Relaxed structures from a DFT study of these cases:
- tetrakis(dimethylamido)hafnium adsorbed on a full inhibitor layer of 1-octanethiol (bound by OctSH → C8H17S* + ½ H2; 6.1 per nm²) on bare Cu(111)
- the reaction Hf(NMe2)4 → Hf(NMe2)3* + NMe2* (Hf(NMe2)4 = tetrakis(dimethylamido)hafnium) at a full inhibitor layer of 1-octanethiol (bound by OctSH → C8H17S* + ½ H2; 6.1 per nm²) on bare Cu(111)
- the reaction [C8H17S]* + Hf(NMe2)4 → NMe2* + [C8H17S]Hf(NMe2)3 (Hf(NMe2)4 = tetrakis(dimethylamido)hafnium) at a full inhibitor layer of 1-octanethiol (bound by OctSH → C8H17S* + ½ H2; 6.1 per nm²) on bare Cu(111)
- the reaction Hf(NMe2)4 → C8H23HfN4* + H* (by C-H scission; Hf(NMe2)4 = tetrakis(dimethylamido)hafnium) at a full inhibitor layer of 1-octanethiol (bound by OctSH → C8H17S* + ½ H2; 6.1 per nm²) on bare Cu(111)
- tetrakis(dimethylamido)hafnium adsorbed on a full inhibitor layer of 1-octanethiol (bound by OctSH → C8H17S* + ½ H2; 6.1 per nm²), less one molecule per cell, on bare Cu(111)
- the reaction Hf(NMe2)4 → C8H23HfN4* + H* (by C-H scission; Hf(NMe2)4 = tetrakis(dimethylamido)hafnium) at a full inhibitor layer of 1-octanethiol (bound by OctSH → C8H17S* + ½ H2; 6.1 per nm²), less one molecule per cell, on bare Cu(111)
- the reaction [C8H17S]* + Hf(NMe2)4 → NMe2* + [C8H17S]Hf(NMe2)3 (Hf(NMe2)4 = tetrakis(dimethylamido)hafnium) at a full inhibitor layer of 1-octanethiol (bound by OctSH → C8H17S* + ½ H2; 6.1 per nm²), less one molecule per cell, on bare Cu(111)
- the reaction Hf(NMe2)4 → Hf(NMe2)3* + NMe2* (Hf(NMe2)4 = tetrakis(dimethylamido)hafnium) at a full inhibitor layer of 1-octanethiol (bound by OctSH → C8H17S* + ½ H2; 6.1 per nm²), less one molecule per cell, on bare Cu(111)

They can include metastable forms and reference structures, such as a clean host or a free molecule. Learned potentials proposed many of the starting structures, and made any amorphous part.

A slab (C80Cu108H177HfN4S9), relaxed in r2SCAN+rVV10 with the first 54 atoms held:
379
Lattice="13.0813 0 0 -6.5407 11.3288 0 0 0 40" pbc="T T F"
Cu 2.907 0 6
Cu 7.267 0 6
Cu 11.628 0 6
Cu 0.727 1.259 6
Cu 5.087 1.259 6
Cu 9.448 1.259 6
Cu -1.454 2.518 6
Cu 2.907 2.518 6
Cu 7.267 2.518 6
Cu 0.727 3.776 6
Cu 5.087 3.776 6
Cu 9.448 3.776 6
Cu -1.454 5.035 6
Cu 2.907 5.035 6
Cu 7.267 5.035 6
Cu -3.634 6.294 6
Cu 0.727 6.294 6
Cu 5.087 6.294 6
Cu -1.454 7.553 6
Cu 2.907 7.553 6
Cu 7.267 7.553 6
Cu -3.634 8.811 6
Cu 0.727 8.811 6
Cu 5.087 8.811 6
Cu -5.814 10.07 6
Cu -1.453 10.07 6
Cu 2.907 10.07 6
Cu 1.454 0 8.056
Cu 5.814 0 8.056
Cu 10.174 0 8.056
Cu -0.727 1.259 8.056
Cu 3.634 1.259 8.056
Cu 7.994 1.259 8.056
Cu 1.454 2.518 8.056
Cu 5.814 2.518 8.056
Cu 10.174 2.518 8.056
Cu -0.727 3.776 8.056
Cu 3.634 3.776 8.056
Cu 7.994 3.776 8.056
Cu -2.907 5.035 8.056
Cu 1.454 5.035 8.056
Cu 5.814 5.035 8.056
Cu -0.727 6.294 8.056
Cu 3.634 6.294 8.056
Cu 7.994 6.294 8.056
Cu -2.907 7.553 8.056
Cu 1.454 7.553 8.056
Cu 5.814 7.553 8.056
Cu -5.087 8.811 8.056
Cu -0.727 8.811 8.056
Cu 3.634 8.811 8.056
Cu -2.907 10.07 8.056
Cu 1.454 10.07 8.056
Cu 5.814 10.07 8.056
Cu 2.163 1.249 10.133
Cu 6.523 1.249 10.136
Cu 10.884 1.249 10.135
Cu -0.005 2.516 10.095
Cu 4.356 2.514 10.093
Cu 8.716 2.515 10.096
Cu 2.177 3.76 10.092
Cu 6.539 3.758 10.095
Cu 10.898 3.757 10.095
Cu -0.015 5.026 10.133
Cu 4.347 5.026 10.132
Cu 8.705 5.025 10.135
Cu -2.186 6.292 10.092
Cu 2.177 6.294 10.093
Cu 6.537 6.293 10.096
Cu -0.002 7.531 10.09
Cu 4.36 7.532 10.094
Cu 8.718 7.533 10.093
Cu -2.193 8.802 10.131
Cu 2.169 8.802 10.129
Cu 6.527 8.801 10.132
Cu -4.365 10.068 10.09
Cu -0.006 10.068 10.089
Cu 4.356 10.068 10.09
Cu -2.182 11.309 10.099
Cu 2.178 11.31 10.097
Cu 6.538 11.31 10.096
Cu -1.449 2.563 12.147
Cu 2.907 2.567 12.137
Cu 7.27 2.563 12.147
Cu 0.731 3.726 12.145
Cu 5.09 3.721 12.139
Cu 9.452 3.723 12.145
Cu -1.448 5.033 12.145
Cu 2.914 5.035 12.145
Cu -3.625 6.339 12.146
Cu 0.737 6.337 12.147
Cu 5.097 6.338 12.149
Cu -1.442 7.501 12.141
Cu 2.919 7.506 12.147
Cu -3.621 8.806 12.138
Cu 0.74 8.803 12.131
Cu 5.098 8.804 12.141
Cu -5.805 10.106 12.148
Cu 2.916 10.104 12.149
Cu -3.629 11.27 12.142
Cu 0.731 11.267 12.137
Cu 5.093 11.268 12.141
Cu 0.727 1.252 12.152
Cu 5.084 1.251 12.158
Cu 9.448 1.25 12.155
Cu 7.271 5.034 12.152
Cu 7.279 7.507 12.151
Cu -1.443 10.104 12.153
S 7.896 1.243 13.905
S 12.26 1.247 13.906
S 3.52 1.263 13.905
S 1.399 5.035 13.913
S 5.74 5.025 13.915
S 10.114 5.037 13.91
S -0.74 8.793 13.914
S 3.614 8.807 13.929
S 7.981 8.814 13.925
H -3.269 7.927 15.214
H 1.093 7.925 15.212
H 5.451 7.928 15.217
H -3.256 9.697 15.199
H 1.097 9.695 15.183
H 5.46 9.698 15.196
H 0.904 0.359 15.328
H 5.254 0.365 15.312
H 9.623 0.363 15.329
H 0.922 2.13 15.309
H 5.274 2.137 15.303
H 9.637 2.134 15.305
H -1.168 4.195 15.27
H 3.195 4.194 15.281
H 7.548 4.194 15.274
H -1.216 5.965 15.273
H 3.144 5.965 15.283
H 7.493 5.965 15.269
C -3.892 8.818 15.331
C 0.465 8.813 15.32
C 4.826 8.818 15.332
C 0.276 1.252 15.394
C 4.628 1.259 15.386
C 8.993 1.255 15.393
C -1.826 5.062 15.366
C 2.535 5.061 15.374
C 6.887 5.06 15.367
H 3.107 0.411 16.64
H 7.464 0.415 16.643
H 11.831 0.412 16.647
C 3.783 1.274 16.647
C 8.142 1.277 16.649
H -1.215 2.162 16.64
H 3.137 2.161 16.639
H 7.498 2.165 16.634
C -2.635 5.039 16.648
C -0.279 8.836 16.639
C -0.572 1.273 16.652
H 1.097 4.136 16.671
H 5.451 4.14 16.669
H 9.82 4.138 16.665
C 1.723 5.037 16.656
C 6.08 5.039 16.651
H -3.331 5.887 16.654
H 1.028 5.885 16.662
H 5.387 5.889 16.658
H -0.95 7.971 16.693
H 3.417 7.972 16.709
H 7.778 7.97 16.703
C -4.632 8.835 16.653
C 4.088 8.838 16.655
H -5.279 9.719 16.695
H -0.926 9.721 16.675
H 3.44 9.721 16.695
H -3.053 7.942 17.824
H 1.301 7.951 17.813
H 5.669 7.952 17.831
C 0.652 8.835 17.847
H -3.027 9.693 17.817
H 1.324 9.702 17.798
H 5.692 9.702 17.815
H 0.901 0.372 17.944
H 5.262 0.375 17.932
H 9.614 0.378 17.943
C 0.258 1.261 17.931
C 4.614 1.261 17.924
C 8.968 1.266 17.93
H 0.94 2.12 17.935
H 5.293 2.124 17.932
H 9.648 2.128 17.937
H -1.068 4.236 17.896
H 3.286 4.23 17.907
H 7.643 4.228 17.899
C -1.769 5.081 17.902
C 2.589 5.078 17.911
C 6.948 5.077 17.905
H -1.145 5.984 17.889
H 3.216 5.979 17.896
H 7.577 5.977 17.89
C -3.7 8.827 17.862
C 5.02 8.836 17.865
H 3.08 0.412 19.173
H 7.427 0.424 19.175
H 11.8 0.424 19.182
C -0.602 1.287 19.188
C 3.757 1.276 19.183
C 8.107 1.286 19.187
H -1.249 2.174 19.167
H 3.107 2.161 19.169
H 7.46 2.173 19.171
H 9.866 4.146 19.191
H 1.138 4.153 19.203
H 5.493 4.156 19.197
C -2.593 5.051 19.182
C 1.765 5.055 19.192
C 6.125 5.055 19.186
H -3.298 5.892 19.18
H 1.064 5.9 19.188
H 5.429 5.904 19.186
H -0.785 7.99 19.204
H 3.583 7.992 19.222
H 7.941 7.981 19.215
C -4.461 8.843 19.181
C -0.11 8.855 19.164
C 4.257 8.858 19.182
H -5.11 9.728 19.214
H -0.763 9.737 19.192
H 3.602 9.739 19.205
H -1.044 4.258 20.448
H -1.136 6.004 20.448
H 3.238 5.998 20.445
H 7.606 5.987 20.438
H -2.916 7.945 20.386
H 1.443 7.973 20.366
H 5.805 7.983 20.399
C -3.567 8.829 20.414
C 0.787 8.852 20.393
C 5.148 8.862 20.418
H -2.893 9.695 20.388
H 1.454 9.723 20.361
H 5.815 9.733 20.386
H 0.853 0.399 20.505
H 5.222 0.385 20.483
H 9.57 0.39 20.484
C 0.207 1.287 20.477
C 4.571 1.269 20.468
C 8.919 1.274 20.473
H 0.89 2.147 20.476
H 5.249 2.133 20.472
H 9.597 2.137 20.482
H 7.661 4.239 20.454
H 3.305 4.25 20.462
C -1.753 5.096 20.45
C 2.608 5.099 20.458
C 6.969 5.092 20.452
H 3.059 0.415 21.744
H 7.397 0.419 21.736
C -0.653 1.33 21.732
C 3.72 1.291 21.73
C 8.069 1.287 21.737
H 3.055 2.164 21.705
H 7.415 2.169 21.73
H 11.762 2.201 21.684
H 9.874 4.148 21.72
H 1.146 4.186 21.748
H 5.503 4.191 21.746
C -2.584 5.052 21.725
C 1.783 5.081 21.738
C 6.148 5.08 21.734
H -3.288 5.895 21.732
H 1.092 5.934 21.741
H 5.465 5.939 21.739
H -0.655 7.984 21.734
H 8.054 7.972 21.741
C -4.353 8.838 21.718
C 0.009 8.858 21.7
C 4.359 8.876 21.72
H -5.007 9.719 21.741
H -0.655 9.732 21.727
H 3.69 9.747 21.729
H 11.767 0.454 21.754
H 3.699 7.999 21.753
H 1.575 8.001 22.895
C 0.9 8.864 22.934
H -2.811 9.699 22.941
H 1.546 9.748 22.909
H 5.884 9.782 22.934
H 9.564 0.41 23.005
H 5.208 0.455 23.04
C 4.546 1.329 23.009
C 8.903 1.285 23.011
C 0.156 1.393 23.02
H 5.211 2.2 22.977
H 9.571 2.154 23
H 0.825 2.261 22.977
H -1.029 4.248 22.968
H 7.68 4.24 22.982
H 3.321 4.256 22.989
C -1.746 5.077 22.995
C 2.634 5.11 23.001
C 7.002 5.102 22.994
H -1.138 5.99 23.009
H 3.273 6.001 22.981
H 7.652 5.986 22.97
H -2.828 7.95 22.952
H 5.907 8.034 22.95
C -3.481 8.831 22.967
C 5.233 8.899 22.966
H 0.816 0.518 23.081
H 3.012 2.232 24.246
H 11.684 2.323 24.213
C 0.113 8.835 24.234
H 7.428 0.409 24.343
C 8.073 1.291 24.288
C 3.697 1.38 24.271
C -0.711 1.475 24.269
H 7.426 2.171 24.334
H 9.887 4.091 24.278
H 1.188 4.201 24.345
H 5.551 4.217 24.345
C -2.579 4.996 24.266
C 1.816 5.096 24.285
C 6.191 5.102 24.281
H -3.257 5.85 24.349
H 1.152 5.963 24.338
H 5.54 5.979 24.337
H -0.507 7.937 24.297
H 3.805 8.009 24.341
H 8.152 7.963 24.333
C -4.296 8.852 24.252
C 4.433 8.901 24.262
H -4.96 9.721 24.272
H -0.561 9.695 24.309
H 3.77 9.77 24.316
H 3.091 0.476 24.383
H 11.767 0.572 24.392
H 0.771 8.849 25.106
H -3.666 8.898 25.144
H 5.088 8.928 25.137
H 8.707 1.295 25.178
H 4.312 1.478 25.167
H -0.108 1.596 25.171
H -1.95 4.982 25.159
H 2.458 5.111 25.168
H 6.837 5.11 25.162
H -2.011 7.305 26.007
H -5.84 10.888 26.005
H -1.456 10.786 26.408
H 1.997 1.624 26.474
H 8.675 6.973 26.796
H 5.92 0.924 26.933
C -1.771 7.579 27.045
H -0.934 8.28 27.019
H 0.199 10.682 27.023
H 7.343 9.54 27.139
C -5.726 10.632 27.068
C -0.768 11.187 27.167
C 2.074 1.288 27.519
H -1.426 6.661 27.547
H 6.464 11.014 27.59
N -4.505 11.174 27.624
N -2.908 8.161 27.72
C -4.02 7.237 27.793
H 3.01 1.681 27.925
H 1.243 1.757 28.071
H 9.349 6.298 28.291
H 8.233 7.665 28.368
Hf -3.081 10.026 28.532
N -1.298 10.991 28.501
H 6.253 1.29 29.393
C 6.103 0.207 29.523
H 0.559 11.069 29.506
H 5.668 0.041 30.509
N -3.661 9.814 30.468
H 1.618 0.157 30.565
H -2.536 8.054 30.705
C -4.582 10.662 31.195
C -3.208 8.7 31.277
H -5.47 10.105 31.531
H -4.05 8.081 31.625
H -4.113 11.092 32.092
H -2.666 9.041 32.171

A slab (C80Cu108H177HfN4S9), relaxed in r2SCAN+rVV10 with the first 54 atoms held:
379
Lattice="13.0813 0 0 -6.5407 11.3288 0 0 0 40" pbc="T T F"
Cu 2.907 0 6
Cu 7.267 0 6
Cu 11.628 0 6
Cu 0.727 1.259 6
Cu 5.087 1.259 6
Cu 9.448 1.259 6
Cu -1.454 2.518 6
Cu 2.907 2.518 6
Cu 7.267 2.518 6
Cu 0.727 3.776 6
Cu 5.087 3.776 6
Cu 9.448 3.776 6
Cu -1.454 5.035 6
Cu 2.907 5.035 6
Cu 7.267 5.035 6
Cu -3.634 6.294 6
Cu 0.727 6.294 6
Cu 5.087 6.294 6
Cu -1.454 7.553 6
Cu 2.907 7.553 6
Cu 7.267 7.553 6
Cu -3.634 8.811 6
Cu 0.727 8.811 6
Cu 5.087 8.811 6
Cu -5.814 10.07 6
Cu -1.453 10.07 6
Cu 2.907 10.07 6
Cu 1.454 0 8.056
Cu 5.814 0 8.056
Cu 10.174 0 8.056
Cu -0.727 1.259 8.056
Cu 3.634 1.259 8.056
Cu 7.994 1.259 8.056
Cu 1.454 2.518 8.056
Cu 5.814 2.518 8.056
Cu 10.174 2.518 8.056
Cu -0.727 3.776 8.056
Cu 3.634 3.776 8.056
Cu 7.994 3.776 8.056
Cu -2.907 5.035 8.056
Cu 1.454 5.035 8.056
Cu 5.814 5.035 8.056
Cu -0.727 6.294 8.056
Cu 3.634 6.294 8.056
Cu 7.994 6.294 8.056
Cu -2.907 7.553 8.056
Cu 1.454 7.553 8.056
Cu 5.814 7.553 8.056
Cu -5.087 8.811 8.056
Cu -0.727 8.811 8.056
Cu 3.634 8.811 8.056
Cu -2.907 10.07 8.056
Cu 1.454 10.07 8.056
Cu 5.814 10.07 8.056
Cu 2.167 1.253 10.132
Cu 6.526 1.252 10.132
Cu 10.887 1.252 10.133
Cu -0.003 2.52 10.094
Cu 4.357 2.52 10.094
Cu 8.717 2.519 10.093
Cu 2.179 3.759 10.094
Cu 6.539 3.759 10.094
Cu 10.9 3.759 10.093
Cu -0.013 5.027 10.132
Cu 4.347 5.028 10.132
Cu 8.707 5.027 10.132
Cu -2.185 6.294 10.09
Cu 2.176 6.294 10.091
Cu 6.536 6.294 10.091
Cu -0.002 7.535 10.096
Cu 4.358 7.536 10.096
Cu 8.719 7.536 10.095
Cu -2.197 8.804 10.134
Cu 2.164 8.804 10.135
Cu 6.524 8.804 10.135
Cu -4.365 10.07 10.093
Cu -0.004 10.069 10.093
Cu 4.356 10.07 10.094
Cu -2.182 11.313 10.092
Cu 2.178 11.313 10.092
Cu 6.538 11.313 10.093
Cu 0.734 1.259 12.144
Cu 5.093 1.259 12.145
Cu 9.453 1.258 12.144
Cu -1.443 2.56 12.147
Cu 2.918 2.561 12.147
Cu 7.278 2.561 12.145
Cu 0.738 3.73 12.15
Cu 5.099 3.73 12.149
Cu 9.459 3.728 12.147
Cu -1.444 5.029 12.139
Cu 2.917 5.029 12.142
Cu 7.277 5.03 12.142
Cu -3.625 6.333 12.144
Cu 0.736 6.33 12.148
Cu 5.096 6.332 12.146
Cu -1.448 7.495 12.141
Cu 2.912 7.495 12.142
Cu 7.272 7.495 12.141
Cu -5.81 10.117 12.142
Cu -1.449 10.117 12.141
Cu 2.911 10.116 12.143
Cu -3.628 11.277 12.141
Cu 0.733 11.276 12.139
Cu 5.093 11.279 12.143
Cu -3.633 8.806 12.154
Cu 0.727 8.805 12.154
Cu 5.088 8.806 12.155
S 7.93 1.249 13.91
S 3.574 1.25 13.914
S 12.303 1.253 13.914
S 1.429 5.029 13.926
S 5.785 5.032 13.925
S 10.14 5.032 13.918
S -0.824 8.802 13.908
S 3.542 8.799 13.908
S 7.902 8.801 13.906
H 1.037 0.395 15.247
H 5.392 0.398 15.246
H 9.749 0.392 15.238
H -1.124 4.126 15.215
H 3.242 4.124 15.23
H 7.597 4.124 15.229
H -1.102 5.897 15.211
H 3.265 5.894 15.225
H 7.621 5.894 15.225
C 9.093 1.258 15.35
H 0.986 2.165 15.27
H 5.339 2.168 15.266
H 9.702 2.162 15.258
C -1.744 5.02 15.331
C 2.623 5.017 15.344
C 6.978 5.018 15.344
H -3.465 7.881 15.321
H 0.897 7.885 15.316
H 5.257 7.881 15.323
H -3.429 9.651 15.321
H 0.934 9.656 15.311
H 5.292 9.652 15.322
C 0.378 1.26 15.359
C 4.732 1.263 15.357
C -4.084 8.779 15.395
C 0.279 8.784 15.391
C 4.638 8.779 15.397
C 3.939 1.225 16.649
C 8.3 1.223 16.642
C -2.499 5.032 16.644
H -1.25 7.947 16.643
H 3.105 7.939 16.643
H 7.462 7.94 16.639
H -5.572 9.69 16.644
H -1.205 9.697 16.643
H 3.149 9.689 16.646
H 3.318 0.321 16.665
H 7.676 0.321 16.659
H 12.045 0.316 16.666
C -0.416 1.22 16.65
H -1.116 2.064 16.672
H 3.24 2.069 16.671
H 7.603 2.07 16.662
H 1.191 4.168 16.697
H 5.548 4.168 16.697
H 9.907 4.169 16.682
C 1.866 5.031 16.658
C 6.222 5.032 16.657
H -3.143 5.919 16.684
H 1.221 5.917 16.695
H 5.576 5.917 16.694
C -4.935 8.797 16.652
C -0.567 8.805 16.651
C 3.787 8.797 16.655
H -0.937 4.127 17.828
H 3.427 4.13 17.847
H 7.785 4.135 17.847
H -0.904 5.877 17.83
H 3.459 5.881 17.843
H 7.813 5.885 17.842
H 1.171 0.416 17.874
H 5.526 0.418 17.87
H 9.882 0.414 17.867
C 0.465 1.256 17.895
C 4.821 1.259 17.892
C 9.181 1.258 17.885
H 1.081 2.164 17.884
H 5.44 2.165 17.881
H 9.803 2.162 17.871
C -1.582 5.015 17.863
C 2.782 5.018 17.879
C 7.138 5.021 17.878
H -3.474 7.876 17.943
H 0.904 7.892 17.937
H 5.253 7.882 17.944
C -4.108 8.772 17.932
C 0.264 8.784 17.929
C 4.615 8.775 17.935
H -3.416 9.624 17.94
H 0.949 9.641 17.938
H 5.303 9.63 17.944
H 3.394 0.305 19.189
H 7.749 0.315 19.185
H 12.123 0.296 19.192
C -0.348 1.209 19.182
C 4.013 1.212 19.182
C 8.369 1.221 19.173
H -1.064 2.041 19.189
H 3.305 2.052 19.198
H 7.663 2.061 19.181
H 1.323 4.173 19.213
H 5.686 4.172 19.218
H 10.036 4.17 19.191
C -2.359 5.027 19.172
C 2.003 5.034 19.187
C 6.36 5.037 19.188
H -3.001 5.917 19.204
H 1.355 5.92 19.21
H 5.706 5.919 19.208
H -1.283 7.947 19.169
H 3.067 7.944 19.18
H 7.419 7.954 19.179
C -4.967 8.803 19.19
C -0.595 8.803 19.187
C 3.756 8.799 19.193
H -5.598 9.702 19.176
H -1.235 9.696 19.177
H 3.119 9.693 19.182
H 1.218 0.433 20.442
H 5.574 0.406 20.427
H 9.924 0.422 20.43
C 4.869 1.248 20.44
C 0.499 1.262 20.446
C 9.222 1.266 20.432
H 1.106 2.178 20.44
H 5.491 2.153 20.433
H 9.847 2.168 20.415
H -0.831 4.107 20.377
H 3.532 4.137 20.412
H 7.898 4.158 20.412
C -1.477 4.995 20.412
C 2.881 5.021 20.432
C 7.24 5.036 20.431
H -0.798 5.857 20.401
H 3.555 5.887 20.414
H 7.907 5.908 20.408
H -3.533 7.871 20.494
H 0.861 7.886 20.477
H 5.204 7.877 20.49
C -4.152 8.778 20.474
C 0.213 8.773 20.476
C 4.57 8.774 20.479
H -3.444 9.616 20.47
H 0.895 9.634 20.501
H 5.266 9.624 20.485
H 3.423 0.309 21.728
H 7.778 0.344 21.736
H 12.153 0.293 21.733
C -0.328 1.213 21.723
C 4.055 1.207 21.725
C 8.406 1.244 21.716
H -1.054 2.036 21.716
H 3.358 2.056 21.743
H 7.707 2.091 21.718
H 10.122 4.134 21.71
H 1.406 4.162 21.742
C -2.271 4.989 21.709
C 2.08 5.028 21.727
C 6.444 5.042 21.729
H 1.424 5.909 21.744
H 5.773 5.912 21.741
H -1.338 7.914 21.693
H 3.034 7.953 21.747
C -4.995 8.84 21.741
C -0.649 8.768 21.73
C 3.724 8.807 21.744
H -5.621 9.742 21.719
H -1.287 9.662 21.739
H 3.087 9.702 21.736
H 5.786 4.164 21.757
H -2.911 5.881 21.75
H 7.387 7.994 21.762
H 9.905 2.176 22.938
H -0.745 4.06 22.904
H 5.592 0.368 22.974
H 9.945 0.432 22.973
H 1.231 0.462 22.998
C 4.91 1.227 22.985
C 0.507 1.285 22.994
C 9.262 1.289 22.973
H 5.553 2.115 22.969
H 1.108 2.202 22.978
H 3.608 4.147 22.954
H 7.996 4.2 22.953
C -1.399 4.938 22.955
C 2.944 5.019 22.981
C 7.317 5.06 22.977
H -0.729 5.806 22.96
H 3.605 5.894 22.969
H 7.962 5.947 22.952
H 0.809 7.824 22.989
H -3.542 7.931 23.037
H 5.187 7.892 23.023
C 0.155 8.704 23.021
C -4.153 8.841 23.01
C 4.556 8.79 23.019
H 5.253 9.636 23.004
H -3.438 9.67 22.962
H 0.83 9.568 23.075
C -2.205 4.907 24.245
H -1.415 7.808 24.216
H 3.455 0.32 24.318
H 12.162 0.322 24.32
H 7.788 0.422 24.302
C -0.333 1.244 24.264
C 4.083 1.214 24.261
C 8.443 1.295 24.255
H -1.038 2.079 24.296
H 3.417 2.081 24.303
H 7.805 2.182 24.313
H 10.241 4.018 24.296
H 1.496 4.12 24.33
H 5.891 4.151 24.343
C 2.135 5.006 24.272
C 6.518 5.046 24.274
H -2.863 5.777 24.313
H 1.481 5.881 24.338
H 5.853 5.912 24.338
H 3.041 7.981 24.347
C -0.717 8.647 24.268
C 3.722 8.835 24.292
C -4.969 8.947 24.291
H 3.112 9.742 24.33
H -5.595 9.844 24.287
H 7.447 8.085 24.408
H -1.309 9.56 24.385
H 9.081 1.282 25.143
H -1.558 4.907 25.126
H 7.173 5.063 25.148
H 4.708 1.227 25.158
H 0.29 1.298 25.159
H 2.784 5.008 25.151
H -0.123 8.529 25.176
H 4.352 8.82 25.184
H -4.32 8.996 25.17
H -3.738 6.951 26.084
H 0.943 10.303 26.117
H 2.361 1.361 26.367
H 6.38 0.251 26.649
H -4.712 11.026 26.634
H -2.07 7.077 26.66
C -3.114 7.073 26.981
C 0.447 10.741 26.996
C 2.209 0.59 27.136
H 7.579 8.333 27.228
H 0.857 8.086 27.28
H -3.277 6.185 27.61
H 1.245 11.139 27.644
H 4.256 2.246 27.695
N -3.43 8.294 27.683
N -0.369 9.77 27.682
N 3.438 0.3 27.838
H 1.425 0.962 27.815
C -4.82 8.354 28.091
C 0.405 8.627 28.126
Hf -2.287 9.832 28.348
C 3.997 1.488 28.45
H -5.027 9.283 28.641
H -0.227 7.916 28.671
H 7.988 7.517 28.752
H 1.221 8.921 28.803
H 4.915 1.252 29
H 3.299 1.956 29.162
N -2.121 9.697 30.384
H -0.398 10.901 30.423
H -3.763 8.434 30.726
C -1.083 10.398 31.111
C -2.996 8.978 31.282
H -0.482 9.707 31.724
H -1.495 11.159 31.792
H -2.441 8.242 31.885
H -3.507 9.652 31.987
